YLuCu2Te4 (P2/m)

This crystal was built from YScCu2Te4 (P2/m; itself a constructed crystal) by replacing Sc by Lu.

VASP relaxed the cell in r2SCAN, with PBE PAW potentials (Cu, Y_sv, Te, Lu), a 500 eV cutoff, Gaussian smearing of 0.02 eV. That geometry also served for the hybrid HSE06 (VASP). A copy was also relaxed with PBEsol (GPAW).

Computing times, on virtual CPUs of a shared AMD EPYC server
Method | k-points | One run
r2SCAN (VASP) | 4×6×4 | not given
PBEsol (GPAW) | 4×6×4 | 4.2 min on 2 CPUs
HSE06 (VASP) | 2×4×2 | not given
One run is the wall time to compute the 8-atom cell from scratch, at fixed geometry with those k-points, plus any analysis of its bands, orbitals and charges, which differs between methods.

Spin-orbit coupling is left out of the properties listed below, though the crystal holds Te. Optical values are for the mean permittivity over polarisations, from direct transitions, broadened by 0.1 eV or more, and lack excitons, local fields and phonons. They have a k-mesh of their own (6×10×6), which can leave them a few per cent off. For HSE06 they come from the transitions of r2SCAN, all moved by the difference between the direct gaps, which can jump by a few tenths of an eV where that gap changes its k-point or its bands. The onset of absorption is not the band gap. In tests on known crystals, it was typically 23% too low in PBEsol and 8% too low in r2SCAN, but 9% too high with the hybrid HSE06. In tests on transparent crystals, the index at 589 nm was typically 11% too high in PBEsol and 6% too high in r2SCAN, and 3 or 4% off with the hybrid HSE06.

Monoclinic, P2/m (No. 10), with a = 6.909 Å, b = 4.314 Å, c = 7.479 Å, β = 92.4°
Lu 1f (0, 1/2, 1/2)
Cu 2m (0.367, 0, 0.351)
Y 1a (0, 0, 0)
Te 2m (0.253, 0, 0.677), 2n (0.261, 1/2, 0.177)

Y has 6 Te at 3.04 to 3.07 Å; Lu has 6 Te at 3.04 to 3.07 Å.

At 0 K, the machine-learned potential MACE-MPA-0+D3(BJ) finds almost no stiffness against one strain.

Property | Method and value
Band gap (eV) | r2SCAN gives 0.51, HSE06 gives 0.88, PBEsol gives 0.00
Formation energy (eV/atom) | r2SCAN gives −1.032, PBEsol gives −0.852
Volume per atom (Å³) | r2SCAN gives 27.84, PBEsol gives 26.34
Onset of strong absorption (10 per μm), in eV | r2SCAN gives 1.77, HSE06 gives 2.10
Reflectance at 589 nm (%) | r2SCAN gives 40.1, HSE06 gives 37.8, PBEsol gives 43.3
Refractive index at 589 nm | r2SCAN gives 4.03, HSE06 gives 4.13, PBEsol gives 3.81

In r2SCAN the gap is indirect; the valence edge is mainly Te p and Cu d; the conduction edge is mainly Y d and Lu d.